Relaxed structures: Pnma InSbS3(001) on I-42m Ag2BaGeS4(110)

2 cells of InSbS3(001) on 2 of Ag2BaGeS4(110), with [010] along [001]; the film is strained by +4.5% and +3.4% in the plane and −3.5% along its normal. The learned potential PET-MAD placed the film on the substrate, for up to three pairs of terminations. DFT then relaxed up to 6 Å on each side of the interface, with the rest of the substrate held and the rest of the film rigid, and the same atoms of each slab alone.

The interface (20 Ag, 10 Ba, 10 Ge, 12 In, 76 S and 12 Sb atoms), relaxed in r2SCAN+rVV10:
140
Lattice="5.1118 6.1553 0 -7.4117 6.1553 0 0 0 56" pbc="T T F"
S 1.585 2.249 6.632
S 0.435 8.405 6.632
Ag -4.413 6.502 6.781
Ag 1.849 6.502 6.781
S -1.505 2.795 8.463
S -2.655 8.951 8.463
Ge -4.862 9.136 8.482
Ge 1.4 9.136 8.482
Ba -1.085 6.091 8.638
Ba -2.235 12.246 8.638
S -4.194 5.138 8.701
S 2.068 5.138 8.701
S -5.674 8.227 10.362
S 0.588 8.227 10.362
Ag -0.881 2.728 10.907
Ag -2.031 8.884 10.907
Ag -4.02 6.48 11.049
Ag 2.242 6.48 11.049
S -1.937 5.157 11.563
S -3.087 11.313 11.563
Ge 0 0 13.373
S -0.608 2.131 13.373
Ba -3.706 3.078 13.373
Ba 2.556 3.078 13.373
S -5.205 5.949 13.373
S 1.056 5.949 13.373
Ge -1.15 6.155 13.373
S -1.758 8.286 13.373
S -1.949 5.193 15.202
S 4.313 5.193 15.202
Ag -0.575 3.078 15.781
Ag -4.281 6.155 15.781
Ag 1.981 6.155 15.781
Ag -1.725 9.233 15.781
S 1.757 2.115 16.361
S 0.607 8.271 16.361
Ba 0 0 18.19
S -1.499 2.871 18.19
Ge -3.706 3.078 18.19
Ge 2.556 3.078 18.19
S -4.314 5.209 18.19
S 1.948 5.209 18.19
Ba -1.15 6.155 18.19
S -2.65 9.027 18.19
S 1.757 2.115 20.019
S 0.607 8.271 20.019
Ag -0.575 3.078 20.599
Ag -4.281 6.155 20.599
Ag 1.981 6.155 20.599
Ag -1.725 9.233 20.599
S -1.949 5.193 21.178
S 4.313 5.193 21.178
Ge 0 0 23.007
S -0.608 2.131 23.007
Ba -3.706 3.078 23.007
Ba 2.556 3.078 23.007
S -5.205 5.949 23.007
S 1.056 5.949 23.007
Ge -1.15 6.155 23.007
S -1.758 8.286 23.007
S -1.95 5.16 24.817
S -3.082 11.331 24.833
Ag 2.235 6.439 25.389
Ag -4.044 6.452 25.367
Ag -0.825 2.748 25.484
Ag -2.02 8.914 25.473
S 0.599 8.242 25.989
S -5.63 8.275 26.022
Ba -1.061 6.063 27.72
S -4.203 5.13 27.752
S 2.119 5.254 27.826
Ba -7.317 6.083 27.796
Ge 1.46 9.125 27.84
S -1.462 2.81 27.92
S -2.603 8.973 27.92
Ge -4.796 9.239 27.856
S 1.529 2.304 29.616
S 0.591 8.093 29.633
Ag -4.447 6.39 29.808
Ag 2.1 6.177 30.164
S -0.891 10.796 31.294
S -3.184 7.63 31.646
Sb -0.672 8.472 32.162
S 2.881 5.285 32.282
S 0.008 1.866 32.386
In 2.272 2.871 32.435
Sb -3.106 5.169 32.499
In -1.952 11.754 33.35
S 1.763 8.638 33.644
S -0.828 5.456 33.682
S -4.447 5.833 34.428
S -1.716 9.225 34.358
In -0.519 2.805 34.67
In 2.026 5.832 34.663
S 1.937 3.324 35.087
S 4.362 6.475 35.476
Sb 0.572 9.557 35.611
Sb -1.598 6.177 36.059
S -1.779 3.743 36.617
S 0.777 6.821 36.617
S -5.493 6.824 37.769
S -2.937 9.902 37.769
Sb 2.047 3.161 38.526
Sb 4.603 6.238 38.526
S -1.933 6.469 38.914
S 0.623 9.547 38.914
In -4.294 5.832 39.852
In -1.738 8.91 39.852
S -0.653 2.778 40.106
S 1.903 5.856 40.106
S -4.407 8.518 40.712
S -1.851 11.595 40.712
In -0.764 5.477 40.963
In 1.792 8.555 40.963
S -3.124 4.836 41.902
S -0.569 7.913 41.902
Sb 0.304 1.988 42.292
Sb 2.86 5.066 42.292
S 0.428 4.481 43.046
S 2.984 7.559 43.046
S -3.283 7.569 44.214
S -0.727 10.646 44.214
Sb -3.383 5.056 44.957
Sb -0.827 8.134 44.957
S 0.551 1.78 45.357
S 3.107 4.858 45.357
In -4.498 8.572 46.253
In -1.942 11.65 46.253
S -0.7 5.418 46.448
S 1.856 8.495 46.448
S -4.348 5.854 47.122
S -1.792 8.931 47.122
In -0.458 2.619 47.547
In 2.097 5.696 47.547
S 1.879 3.28 48.399
S 4.435 6.357 48.399
Sb -1.679 6.221 48.521
Sb 0.877 9.299 48.521
S -1.819 3.746 49.386
S 0.737 6.824 49.386

The strained slab of Pnma InSbS3(001) alone (12 In, 36 S and 12 Sb atoms), relaxed in r2SCAN+rVV10:
60
Lattice="5.1118 6.1553 0 -7.4117 6.1553 0 0 0 32" pbc="T T F"
S -0.694 10.713 6.981
S -3.27 7.652 7.067
Sb -3.422 5.158 7.907
Sb -0.836 8.278 7.904
S 0.397 1.919 7.996
S 3.037 5.097 7.997
In -4.723 8.856 8.743
In -2.003 11.799 8.932
S -0.715 5.519 9.301
S 1.826 8.613 9.277
S -4.441 5.91 9.969
S -1.773 9.124 9.968
In -0.573 2.818 10.169
In 1.98 5.888 10.172
S 1.814 3.428 11.014
S 4.331 6.54 11.077
Sb 0.82 9.448 11.407
Sb -1.631 6.282 11.525
S -1.78 3.808 12.217
S 0.776 6.885 12.217
S -5.494 6.889 13.369
S -2.938 9.966 13.369
Sb 2.046 3.225 14.126
Sb 4.602 6.303 14.126
S -1.934 6.534 14.515
S 0.622 9.611 14.515
In -4.295 5.896 15.452
In -1.739 8.974 15.452
S -0.654 2.842 15.707
S 1.902 5.92 15.707
S -4.408 8.582 16.312
S -1.852 11.659 16.312
In -0.765 5.542 16.563
In 1.791 8.619 16.563
S -3.125 4.9 17.502
S -0.57 7.978 17.502
Sb 0.303 2.053 17.892
Sb 2.859 5.13 17.892
S 0.427 4.546 18.646
S 2.983 7.623 18.646
S -3.284 7.633 19.814
S -0.728 10.711 19.814
Sb -3.384 5.121 20.557
Sb -0.828 8.198 20.557
S 0.55 1.845 20.957
S 3.106 4.922 20.957
In -4.499 8.636 21.853
In -1.943 11.714 21.853
S -0.701 5.482 22.048
S 1.855 8.56 22.048
S -4.349 5.918 22.722
S -1.793 8.996 22.722
In -0.459 2.683 23.148
In 2.096 5.761 23.148
S 1.878 3.344 24
S 4.434 6.421 24
Sb -1.68 6.286 24.121
Sb 0.876 9.363 24.121
S -1.82 3.811 24.986
S 0.736 6.888 24.986
